Relaxed structures from a DFT study of the etch step (*O)3Si(OSi(CH3)3) + HF(g) → (*O)3SiF + Si(CH3)3(OH)(g) (HF replacing OSi(CH3)3) on amorphous SiO2 with 2.1 OSiMe3 and 2.1 OH per nm²

They can include metastable forms, forms that only their symmetry keeps from distorting, and reference structures, such as a clean host or a free molecule. Many lattices were held, and may come from another functional. Learned potentials proposed many of the starting structures, and made any amorphous part.

A slab (9 C, 1 F, 37 H, 60 O and 32 Si atoms), relaxed in r2SCAN+rVV10 with the first 34 atoms held:
139
Lattice="12.0481 0 0 -0.1842 12.0409 0 0 0 27.5" pbc="T T F"
H 6.495 8.504 6
H 1.397 2.37 6.221
H 5.891 4.253 6.189
H 11.44 11.547 6.235
O 0.269 11.591 6.618
O 0.771 2.226 6.933
O 8.161 3.645 7.092
H 10.633 4.226 7.212
Si 6.606 3.958 7.436
Si 6.571 8.685 7.449
Si 0.771 0.764 7.654
O 7.192 10.182 7.743
H 2.94 4.14 7.884
Si 9.444 3.98 8.027
O 5.941 2.668 8.148
O 7.549 7.546 8.092
O 5.076 8.57 8.086
O 2.237 0.405 8.21
O 6.488 5.182 8.481
O 9.145 0.083 8.704
O 11.695 0.874 8.784
O 9.067 5.368 8.81
O 3.884 10.753 8.875
O 9.703 2.679 8.951
Si 7.654 6.183 8.968
Si 7.948 10.878 9
Si 3.326 0.06 9.347
Si 10.2 1.178 9.301
Si 4.285 9.267 9.312
O 8.806 9.659 9.647
O 2.968 8.441 9.835
O 6.863 11.426 10.101
O 5.329 9.28 10.562
O 2.308 11.819 10.685
Si 3.016 4.296 9.331
O 3.02 5.893 9.455
O 4.474 1.161 9.661
Si 5.366 2.513 9.669
O 4.386 3.745 9.992
O 1.806 3.601 10.16
O 7.317 6.44 10.528
Si 2.857 7.018 10.572
O 6.536 2.611 10.806
O 10.339 1.093 10.907
Si 9.204 9.472 11.209
O 1.416 6.785 11.279
O 10.686 10.02 11.458
O 11.739 3.259 11.568
O 4.145 7.023 11.574
Si 1.308 3.319 11.681
O 9.014 7.963 11.72
Si 7.103 11.477 11.701
O 9.043 3.164 11.794
Si 10.458 2.351 11.936
Si 4.969 8.396 11.912
Si 7.607 2.428 12.013
Si 7.669 7.079 11.965
Si 2.014 0.296 12.139
O 7.943 0.847 12.081
O 8.178 10.35 12.105
O 1.983 1.929 12.223
O 0.322 11.836 12.364
O 6.415 7.988 12.506
O 1.701 4.581 12.653
O 5.847 11.271 12.699
Si 1.173 6.127 12.751
O 3.963 9.245 12.849
Si 11.416 10.612 12.772
O 7.97 6.001 13.114
O 11.706 6.16 13.33
O 0.253 9.37 13.305
O 2.765 11.625 13.264
O 10.726 1.821 13.432
O 7.102 2.766 13.519
O 1.949 7.194 13.721
O 10.31 11.234 13.811
Si 3.361 10.272 13.948
Si 1.147 8.488 14.336
H 7.945 10.224 14.281
Si 5.95 11.223 14.346
Si 10.29 0.684 14.488
Si 8.313 6.228 14.704
O 9.716 7.054 14.795
O 7.146 10.234 14.828
O 6.219 0.688 14.892
O 8.756 1.037 14.893
Si 7.344 1.839 14.851
H 4.23 3.211 14.91
H 5.156 4.721 14.939
Si 11.247 6.567 14.864
O 2.265 9.517 14.88
O 4.567 10.658 14.937
H 6.985 7.985 15.218
O 8.611 4.835 15.424
O 7.133 7.057 15.442
O 0.092 7.855 15.381
C 4.616 4.001 15.562
H 7.958 4.186 15.735
O 11.2 0.722 15.808
O 11.54 5.34 15.838
H 3.756 4.529 15.988
O 7.125 2.767 16.153
H 10.586 9.646 16.247
H 9.062 10.441 16.673
H 0.373 2.645 16.782
Si 5.711 3.332 16.912
H 1.826 3.635 16.922
C 10.1 10.288 16.987
H 1.23 11 17.015
H 4.653 1.103 17.133
Si 10.996 11.896 17.232
C 0.853 3.427 17.377
Si 11.846 4.956 17.422
H 6.693 5.52 17.526
H 1.65 6.582 17.698
C 0.709 11.632 17.742
H 1.439 0.536 17.814
C 4.925 1.914 17.814
H 9.651 3.876 17.772
H 10.073 9.731 17.93
H 9.248 1.111 17.988
C 6.27 4.668 18.065
C 0.714 6.367 18.222
H 0.118 7.285 18.218
H 4.013 2.251 18.317
C 10.223 4.658 18.279
H 9.604 5.56 18.267
H 1.034 3.035 18.383
C 10.216 0.89 18.457
H 5.599 1.518 18.579
H 5.417 5.037 18.645
H 10.73 1.829 18.68
H 0.769 11.132 18.714
H 7.013 4.288 18.772
H 10.363 4.365 19.325
H 0.958 6.13 19.262
H 10.052 0.335 19.386
H 8.715 2.001 19.547
F 7.994 2.357 20.014

A slab (6 C, 1 F, 27 H, 59 O and 31 Si atoms), relaxed in r2SCAN+rVV10 with the first 34 atoms held:
124
Lattice="12.0481 0 0 -0.1842 12.0409 0 0 0 27.5" pbc="T T F"
H 6.495 8.504 6
H 1.397 2.37 6.221
H 5.891 4.253 6.189
H 11.44 11.547 6.235
O 0.269 11.591 6.618
O 0.771 2.226 6.933
O 8.161 3.645 7.092
H 10.633 4.226 7.212
Si 6.606 3.958 7.436
Si 6.571 8.685 7.449
Si 0.771 0.764 7.654
O 7.192 10.182 7.743
H 2.94 4.14 7.884
Si 9.444 3.98 8.027
O 5.941 2.668 8.148
O 7.549 7.546 8.092
O 5.076 8.57 8.086
O 2.237 0.405 8.21
O 6.488 5.182 8.481
O 9.145 0.083 8.704
O 11.695 0.874 8.784
O 9.067 5.368 8.81
O 3.884 10.753 8.875
O 9.703 2.679 8.951
Si 7.654 6.183 8.968
Si 7.948 10.878 9
Si 3.326 0.06 9.347
Si 10.2 1.178 9.301
Si 4.285 9.267 9.312
O 8.806 9.659 9.647
O 2.968 8.441 9.835
O 6.863 11.426 10.101
O 5.329 9.28 10.562
O 2.308 11.819 10.685
Si 3.017 4.297 9.33
O 3.011 5.893 9.459
O 4.471 1.164 9.66
Si 5.364 2.515 9.668
O 4.388 3.75 9.99
O 1.811 3.594 10.158
O 7.32 6.435 10.531
Si 2.852 7.02 10.574
O 6.53 2.609 10.806
O 10.34 1.092 10.904
Si 9.203 9.474 11.213
O 1.409 6.789 11.282
O 11.733 3.274 11.542
O 10.682 10.02 11.488
O 4.14 7.025 11.576
Si 1.302 3.317 11.674
O 9.013 7.962 11.719
Si 7.105 11.48 11.702
O 9.038 3.175 11.759
Si 10.453 2.366 11.912
Si 4.968 8.397 11.912
Si 7.61 2.432 12.005
Si 7.668 7.078 11.967
Si 2.012 0.291 12.141
O 7.943 0.852 12.08
O 8.178 10.354 12.105
O 1.965 1.925 12.222
O 0.328 11.815 12.378
O 6.413 7.988 12.502
O 1.695 4.58 12.649
O 5.851 11.269 12.7
Si 1.174 6.127 12.752
Si 11.406 10.612 12.808
O 3.964 9.246 12.853
O 7.968 6.011 13.128
O 11.708 6.144 13.349
O 2.772 11.627 13.264
O 10.715 1.844 13.403
O 0.217 9.356 13.358
O 7.128 2.779 13.516
O 1.946 7.198 13.719
O 10.32 11.259 13.852
Si 3.366 10.275 13.952
Si 5.962 11.226 14.347
Si 1.149 8.483 14.361
H 7.993 10.288 14.372
Si 10.322 0.73 14.497
Si 8.285 6.262 14.721
Si 7.368 1.85 14.847
O 9.702 7.079 14.8
O 7.149 10.231 14.84
O 6.245 0.694 14.879
O 8.784 1.06 14.914
Si 11.223 6.594 14.853
O 2.269 9.519 14.884
O 4.575 10.667 14.938
H 4.165 2.818 15.032
H 4.767 4.484 15.071
H 6.991 8.056 15.2
O 7.114 7.124 15.427
O 0.117 7.809 15.415
O 8.577 4.891 15.48
C 4.415 3.655 15.692
O 11.295 0.856 15.752
H 7.931 4.223 15.768
F 11.441 5.37 15.818
O 7.114 2.785 16.136
H 3.488 3.978 16.178
H 11.294 10.029 16.921
Si 5.687 3.175 16.962
H 9.631 10.575 17.164
H 4.882 0.86 17.263
H 1.589 12.037 17.253
Si 11.392 0.434 17.358
H 6.363 5.502 17.471
C 10.663 10.701 17.511
H 1.447 1.688 17.652
C 1.125 0.658 17.836
C 5.162 1.68 17.928
H 9.232 1.468 17.965
C 6.145 4.602 18.053
H 10.557 2.618 18.154
C 10.268 1.574 18.303
H 10.7 10.359 18.549
H 5.965 1.329 18.583
H 4.296 1.909 18.556
H 7.029 4.366 18.653
H 5.328 4.839 18.74
H 1.29 0.436 18.894
H 10.293 1.365 19.377

A slab (6 C, 1 F, 27 H, 59 O and 31 Si atoms), relaxed in r2SCAN+rVV10 with the first 34 atoms held:
124
Lattice="12.0481 0 0 -0.1842 12.0409 0 0 0 27.5" pbc="T T F"
H 6.495 8.504 6
H 1.397 2.37 6.221
H 5.891 4.253 6.189
H 11.44 11.547 6.235
O 0.269 11.591 6.618
O 0.771 2.226 6.933
O 8.161 3.645 7.092
H 10.633 4.226 7.212
Si 6.606 3.958 7.436
Si 6.571 8.685 7.449
Si 0.771 0.764 7.654
O 7.192 10.182 7.743
H 2.94 4.14 7.884
Si 9.444 3.98 8.027
O 5.941 2.668 8.148
O 7.549 7.546 8.092
O 5.076 8.57 8.086
O 2.237 0.405 8.21
O 6.488 5.182 8.481
O 9.145 0.083 8.704
O 11.695 0.874 8.784
O 9.067 5.368 8.81
O 3.884 10.753 8.875
O 9.703 2.679 8.951
Si 7.654 6.183 8.968
Si 7.948 10.878 9
Si 3.326 0.06 9.347
Si 10.2 1.178 9.301
Si 4.285 9.267 9.312
O 8.806 9.659 9.647
O 2.968 8.441 9.835
O 6.863 11.426 10.101
O 5.329 9.28 10.562
O 2.308 11.819 10.685
Si 3.017 4.297 9.329
O 3.013 5.893 9.456
O 4.471 1.164 9.66
Si 5.364 2.515 9.667
O 4.387 3.75 9.99
O 1.81 3.595 10.155
O 7.321 6.434 10.532
Si 2.852 7.019 10.572
O 6.531 2.61 10.804
O 10.34 1.094 10.904
Si 9.203 9.474 11.213
O 1.408 6.787 11.277
O 11.734 3.274 11.542
O 10.682 10.021 11.49
O 4.139 7.024 11.575
Si 1.302 3.317 11.672
O 9.013 7.963 11.719
Si 7.105 11.48 11.702
O 9.036 3.177 11.759
Si 10.452 2.368 11.912
Si 4.968 8.395 11.911
Si 7.609 2.433 12.003
Si 7.669 7.079 11.968
Si 2.012 0.291 12.141
O 7.943 0.853 12.08
O 8.178 10.354 12.104
O 1.966 1.925 12.22
O 0.328 11.815 12.383
O 6.413 7.988 12.501
O 1.697 4.58 12.646
Si 1.173 6.126 12.747
O 5.851 11.271 12.702
O 3.963 9.245 12.849
Si 11.4 10.616 12.811
O 7.969 6.015 13.131
O 11.708 6.143 13.345
O 2.772 11.628 13.265
O 10.711 1.851 13.405
O 0.205 9.359 13.372
O 7.12 2.781 13.511
O 1.946 7.2 13.71
O 10.31 11.266 13.848
Si 3.368 10.274 13.949
Si 5.961 11.227 14.349
Si 1.149 8.48 14.359
H 8 10.302 14.386
Si 10.313 0.738 14.498
Si 8.283 6.275 14.724
Si 7.357 1.858 14.846
O 9.708 7.08 14.802
O 7.151 10.237 14.845
O 6.24 0.695 14.881
O 8.776 1.072 14.915
Si 11.226 6.588 14.851
O 2.271 9.515 14.88
O 4.576 10.662 14.936
H 4.129 2.644 15.036
H 4.655 4.335 14.982
H 7.01 8.088 15.197
O 7.119 7.154 15.42
O 0.125 7.797 15.416
O 8.559 4.907 15.494
C 4.345 3.525 15.65
O 11.28 0.859 15.757
H 7.908 4.24 15.77
F 11.44 5.361 15.813
O 7.086 2.798 16.129
H 3.407 3.833 16.124
H 10.929 9.881 16.52
H 1.57 11.402 16.74
Si 5.642 3.173 16.935
H 9.438 10.64 17.094
Si 11.525 0.181 17.255
H 1.79 1.031 17.323
H 6.258 5.543 17.32
C 10.515 10.553 17.278
H 4.945 0.842 17.377
C 1.319 0.053 17.467
C 6.029 4.676 17.947
C 5.185 1.716 17.99
H 10.641 10.063 18.248
H 9.69 1.456 18.298
C 10.757 1.323 18.503
H 11.225 2.311 18.471
H 1.404 11.736 18.465
H 4.306 1.945 18.601
H 6.886 4.5 18.605
H 5.174 4.939 18.578
H 5.999 1.445 18.668
H 10.857 0.934 19.521

A slab (6 C, 1 F, 27 H, 59 O and 31 Si atoms), relaxed in r2SCAN+rVV10 with the first 34 atoms held:
124
Lattice="12.0481 0 0 -0.1842 12.0409 0 0 0 27.5" pbc="T T F"
H 6.495 8.504 6
H 1.397 2.37 6.221
H 5.891 4.253 6.189
H 11.44 11.547 6.236
O 0.269 11.59 6.618
O 0.771 2.226 6.933
O 8.161 3.645 7.092
H 10.634 4.226 7.212
Si 6.606 3.958 7.436
Si 6.571 8.685 7.449
Si 0.771 0.764 7.654
O 7.192 10.182 7.744
H 2.94 4.14 7.884
Si 9.444 3.98 8.027
O 5.941 2.668 8.148
O 7.549 7.546 8.092
O 5.076 8.57 8.086
O 2.237 0.405 8.21
O 6.488 5.182 8.481
O 9.145 0.083 8.704
O 11.695 0.874 8.784
O 9.067 5.368 8.81
O 3.884 10.753 8.875
O 9.703 2.679 8.951
Si 7.654 6.183 8.968
Si 7.948 10.878 9
Si 3.326 0.06 9.346
Si 10.2 1.178 9.301
Si 4.285 9.267 9.312
O 8.806 9.659 9.647
O 2.968 8.441 9.835
O 6.863 11.426 10.101
O 5.329 9.28 10.562
O 2.308 11.819 10.685
Si 3.015 4.297 9.33
O 3.008 5.893 9.46
O 4.471 1.164 9.66
Si 5.363 2.516 9.668
O 4.386 3.751 9.99
O 1.808 3.594 10.156
O 7.321 6.436 10.531
Si 2.851 7.021 10.576
O 6.525 2.613 10.811
O 10.338 1.092 10.903
Si 9.204 9.473 11.212
O 1.409 6.791 11.287
O 11.732 3.274 11.542
O 10.685 10.017 11.486
O 4.14 7.024 11.576
Si 1.3 3.316 11.673
O 9.013 7.963 11.72
Si 7.106 11.478 11.702
O 9.035 3.176 11.759
Si 10.45 2.367 11.91
Si 4.968 8.396 11.912
Si 7.608 2.432 12.007
Si 7.669 7.079 11.968
Si 2.012 0.29 12.141
O 7.94 0.852 12.079
O 8.183 10.356 12.105
O 1.964 1.925 12.22
O 0.329 11.814 12.378
O 6.413 7.988 12.503
O 1.694 4.578 12.649
O 5.853 11.266 12.702
Si 1.173 6.126 12.755
Si 11.411 10.607 12.805
O 3.962 9.244 12.852
O 7.967 6.012 13.129
O 2.772 11.627 13.265
O 10.709 1.842 13.4
O 11.706 6.143 13.351
O 0.223 9.351 13.352
O 7.132 2.774 13.522
O 1.945 7.191 13.726
O 10.327 11.252 13.852
Si 3.365 10.273 13.951
Si 5.962 11.218 14.349
Si 1.15 8.48 14.363
H 8.001 10.293 14.408
Si 10.325 0.724 14.492
Si 8.28 6.263 14.723
Si 7.372 1.839 14.848
O 9.699 7.076 14.803
O 7.144 10.221 14.848
O 6.247 0.686 14.884
O 8.786 1.042 14.912
Si 11.22 6.594 14.855
O 2.269 9.516 14.884
O 4.574 10.661 14.937
H 6.983 8.057 15.194
H 4.542 4.193 15.268
H 4.07 2.488 15.371
O 7.109 7.127 15.427
O 0.112 7.811 15.415
O 8.566 4.892 15.485
O 11.304 0.852 15.741
H 7.915 4.227 15.768
F 11.438 5.37 15.821
C 4.324 3.374 15.961
O 7.126 2.767 16.143
H 3.432 3.657 16.531
Si 5.757 3.047 17.098
H 11.065 10.232 17.273
H 1.697 0.035 17.368
Si 11.356 0.664 17.39
H 9.448 10.928 17.446
H 5.235 0.668 17.518
H 6.341 5.42 17.49
H 1.498 1.783 17.553
H 9.29 1.954 17.794
C 10.489 11.016 17.777
C 1.1 0.81 17.859
H 10.709 2.999 17.862
C 5.465 1.538 18.139
C 10.325 2.014 18.144
C 6.196 4.533 18.115
H 7.119 4.365 18.678
H 6.337 1.299 18.755
H 4.616 1.695 18.812
H 5.402 4.759 18.833
H 1.247 0.709 18.939
H 10.511 10.805 18.85
H 10.314 1.955 19.237

A slab (6 C, 1 F, 27 H, 59 O and 31 Si atoms), relaxed in r2SCAN+rVV10 with the first 34 atoms held:
124
Lattice="12.0481 0 0 -0.1842 12.0409 0 0 0 27.5" pbc="T T F"
H 6.495 8.504 6
H 1.397 2.37 6.221
H 5.891 4.253 6.189
H 11.44 11.547 6.235
O 0.269 11.591 6.618
O 0.771 2.226 6.933
O 8.161 3.645 7.092
H 10.633 4.226 7.212
Si 6.606 3.958 7.436
Si 6.571 8.685 7.449
Si 0.771 0.764 7.654
O 7.192 10.182 7.743
H 2.94 4.14 7.884
Si 9.444 3.98 8.027
O 5.941 2.668 8.148
O 7.549 7.546 8.092
O 5.076 8.57 8.086
O 2.237 0.405 8.21
O 6.488 5.182 8.481
O 9.145 0.083 8.704
O 11.695 0.874 8.784
O 9.067 5.368 8.81
O 3.884 10.753 8.875
O 9.703 2.679 8.951
Si 7.654 6.183 8.968
Si 7.948 10.878 9
Si 3.326 0.06 9.347
Si 10.2 1.178 9.301
Si 4.285 9.267 9.312
O 8.806 9.659 9.647
O 2.968 8.441 9.835
O 6.863 11.426 10.101
O 5.329 9.28 10.562
O 2.308 11.819 10.685
Si 3.017 4.297 9.33
O 3.011 5.893 9.459
O 4.471 1.164 9.66
Si 5.364 2.515 9.668
O 4.388 3.75 9.99
O 1.81 3.594 10.156
O 7.32 6.435 10.531
Si 2.852 7.02 10.574
O 6.527 2.609 10.81
O 10.339 1.093 10.903
Si 9.203 9.473 11.213
O 1.408 6.79 11.281
O 11.732 3.275 11.54
O 10.682 10.019 11.49
O 4.139 7.025 11.576
Si 1.3 3.317 11.672
O 9.013 7.962 11.719
Si 7.105 11.479 11.702
O 9.035 3.177 11.759
Si 10.45 2.368 11.91
Si 4.968 8.396 11.912
Si 7.608 2.431 12.007
Si 7.669 7.078 11.967
Si 2.011 0.291 12.141
O 7.944 0.851 12.08
O 8.179 10.354 12.105
O 1.963 1.925 12.221
O 0.328 11.814 12.379
O 6.413 7.987 12.502
O 1.694 4.579 12.647
O 5.852 11.271 12.703
Si 1.173 6.126 12.75
Si 11.406 10.611 12.809
O 3.964 9.246 12.851
O 7.969 6.011 13.128
O 11.707 6.146 13.347
O 2.771 11.628 13.265
O 10.71 1.847 13.401
O 0.216 9.356 13.361
O 7.129 2.774 13.52
O 1.947 7.195 13.718
Si 3.367 10.275 13.95
O 10.321 11.259 13.854
Si 5.963 11.222 14.35
Si 1.151 8.48 14.36
H 7.996 10.285 14.387
Si 10.325 0.732 14.497
Si 8.284 6.268 14.72
O 9.704 7.082 14.799
O 7.145 10.221 14.842
O 6.252 0.687 14.888
O 8.789 1.059 14.921
Si 7.372 1.847 14.853
Si 11.223 6.593 14.852
O 2.271 9.516 14.882
O 4.574 10.665 14.937
H 4.711 4.369 15.023
H 4.154 2.688 15.061
H 6.994 8.067 15.191
O 7.115 7.136 15.421
O 0.12 7.805 15.415
O 8.573 4.899 15.485
O 11.308 0.865 15.742
C 4.386 3.558 15.683
H 7.928 4.229 15.769
F 11.439 5.367 15.815
O 7.112 2.784 16.14
H 3.454 3.879 16.161
H 11.126 9.958 16.707
H 1.674 11.659 16.81
Si 5.68 3.167 16.961
Si 11.584 0.32 17.286
H 1.796 1.311 17.32
H 9.6 10.66 17.255
H 4.946 0.84 17.378
H 6.356 5.514 17.374
C 10.681 10.65 17.43
C 1.382 0.316 17.507
C 5.204 1.703 17.999
C 6.103 4.648 17.992
H 9.666 1.536 18.248
H 11.13 2.52 18.308
C 10.742 1.506 18.442
H 10.846 10.229 18.427
H 1.667 0.017 18.52
H 4.333 1.939 18.618
H 6.952 4.44 18.649
H 5.254 4.929 18.623
H 6.018 1.411 18.669
H 10.887 1.223 19.489

A free molecule (3 C, 10 H, 1 O and 1 Si atoms), relaxed in r2SCAN+rVV10:
15
pbc="F F F"
O -0.343 -1.219 -1.491
Si -0.038 -0.205 -0.213
C -1.631 0.294 0.619
H -2.288 0.84 -0.066
H -2.18 -0.581 0.978
H -1.444 0.945 1.478
C 1.021 -1.21 0.936
H 0.511 -2.133 1.225
H 1.964 -1.487 0.459
H 1.256 -0.656 1.849
C 0.86 1.323 -0.795
H 0.243 1.919 -1.476
H 1.128 1.967 0.048
H 1.782 1.064 -1.322
H -0.84 -0.862 -2.229
